Relaxed structures from a DFT study of one V atom on free-standing pristine monolayer 1H-WSe2

They can include metastable forms and reference structures, such as a clean host or a free molecule. Learned potentials proposed many of the starting structures, and made any amorphous part.

A slab (Se54VW27, net moment 3 μB), relaxed in r2SCAN+rVV10:
82
Lattice="14.8463 8.5715 0 -14.8463 8.5715 0 0 0 17" pbc="T T F"
Se 1.614 0.936 5.766
Se -0.007 3.865 5.805
Se 3.34 15.211 5.805
Se 3.282 3.749 5.895
Se -3.315 3.804 5.874
Se 6.58 3.803 5.905
Se 4.938 6.646 5.899
Se -8.247 6.669 5.876
Se -4.961 6.672 5.889
Se -1.666 6.686 5.876
Se 1.648 6.673 5.876
Se 8.24 6.661 5.913
Se 11.538 6.666 5.905
Se -9.962 9.546 5.895
Se -6.626 9.531 5.899
Se -3.318 9.535 5.9
Se -0.015 9.531 5.887
Se 3.294 9.518 5.889
Se 6.595 9.508 5.9
Se 9.897 9.525 5.905
Se 13.172 9.509 5.856
Se -4.961 12.384 5.913
Se -1.652 12.387 5.905
Se 1.633 12.376 5.874
Se 4.953 12.364 5.876
Se 8.242 12.371 5.887
Se -0.029 15.23 5.856
W 0.014 1.941 7.438
W -13.162 7.62 7.438
W 3.146 1.821 7.548
W -3.281 1.918 7.549
W 1.628 4.749 7.524
W -4.956 4.761 7.549
W -1.656 4.763 7.521
W -9.923 7.614 7.524
W -0.008 7.62 7.543
W 1.641 10.477 7.55
W 0.016 13.349 7.549
W 3.293 13.334 7.521
W 6.591 13.333 7.544
W 4.92 4.736 7.562
W 8.229 4.756 7.577
W -6.614 7.62 7.555
W -3.31 7.623 7.555
W 3.288 7.611 7.555
W 6.583 7.608 7.571
W 9.898 7.62 7.574
W 13.198 7.625 7.553
W -8.289 10.471 7.562
W -4.97 10.475 7.571
W -1.659 10.478 7.564
W 4.942 10.472 7.555
W 8.242 10.474 7.564
W -3.302 13.34 7.574
Se -1.603 0.955 9.247
Se 3.228 3.736 9.2
Se -6.609 3.816 9.219
Se -3.293 3.824 9.208
Se 0.006 3.785 9.173
Se 6.563 3.793 9.236
Se 1.636 6.647 9.205
Se 4.921 6.643 9.229
Se -11.569 6.691 9.173
Se -8.276 6.672 9.205
Se -4.961 6.667 9.217
Se -1.652 6.655 9.206
Se 8.237 6.665 9.238
Se 11.552 6.674 9.235
Se -10.001 9.506 9.2
Se -6.637 9.518 9.229
Se -3.312 9.522 9.229
Se -0.004 9.519 9.219
Se 3.289 9.52 9.217
Se 6.586 9.521 9.229
Se 9.909 9.537 9.225
Se -4.96 12.379 9.238
Se -1.636 12.391 9.225
Se 1.661 12.386 9.208
Se 4.934 12.392 9.206
Se 0.021 15.284 9.247
V 0.925 0.539 9.396
Se 1.953 1.133 11.234

A slab (Se54VW27, net moment 3 μB), relaxed in r2SCAN+rVV10:
82
Lattice="14.8463 8.5715 0 -14.8463 8.5715 0 0 0 17" pbc="T T F"
Se 1.95 1.129 5.766
V -13.924 9.1 7.603
Se -1.607 0.944 7.752
Se 3.225 3.725 7.8
Se -3.297 3.813 7.791
Se 0.003 3.775 7.827
Se -1.655 6.644 7.794
Se 1.632 6.636 7.795
Se 4.917 6.632 7.771
Se -11.573 6.681 7.827
Se -8.28 6.661 7.795
Se -4.965 6.655 7.783
Se 8.233 6.654 7.762
Se -10.005 9.495 7.801
Se -6.641 9.507 7.771
Se -3.316 9.511 7.771
Se -0.008 9.508 7.781
Se 3.285 9.509 7.783
Se 6.582 9.51 7.771
Se 9.904 9.527 7.775
Se -8.287 12.354 7.764
Se -4.964 12.368 7.762
Se -1.64 12.38 7.775
Se 1.657 12.375 7.792
Se 4.93 12.381 7.794
Se 8.234 12.377 7.781
Se -3.298 15.235 7.764
Se 0.018 15.273 7.753
W 4.916 4.725 9.438
W -6.618 7.609 9.445
W -3.314 7.612 9.445
W 3.284 7.601 9.445
W 6.579 7.597 9.429
W 9.893 7.61 9.425
W -8.293 10.46 9.438
W -4.974 10.464 9.429
W -1.663 10.468 9.436
W 4.938 10.461 9.445
W 8.237 10.463 9.436
W -6.621 13.316 9.423
W -3.306 13.329 9.425
W -1.652 16.186 9.447
W -3.285 1.906 9.45
W 1.625 4.738 9.476
W -4.96 4.75 9.45
W -1.66 4.752 9.479
W -9.927 7.603 9.476
W -0.012 7.609 9.457
W -11.705 10.382 9.452
W 1.637 10.466 9.45
W 0.012 13.339 9.451
W 3.289 13.324 9.479
W 6.587 13.322 9.457
W 0.01 1.929 9.561
W -13.166 7.609 9.562
Se 3.278 3.739 11.105
Se -3.319 3.793 11.125
Se 4.934 6.636 11.101
Se -8.251 6.658 11.124
Se -4.964 6.661 11.111
Se -1.67 6.674 11.124
Se 1.644 6.662 11.124
Se 8.236 6.65 11.087
Se -9.966 9.535 11.105
Se -6.629 9.52 11.101
Se -3.322 9.524 11.1
Se -0.019 9.52 11.113
Se 3.29 9.507 11.111
Se 6.591 9.498 11.1
Se 9.893 9.514 11.095
Se 13.167 9.498 11.144
Se -8.27 12.364 11.095
Se -4.965 12.373 11.087
Se -1.656 12.376 11.095
Se 1.629 12.366 11.126
Se 4.949 12.353 11.124
Se 8.238 12.361 11.113
Se -3.313 15.227 11.094
Se -0.033 15.22 11.144
Se -0.011 3.854 11.194
Se -13.236 9.497 11.234
Se 3.336 15.201 11.195
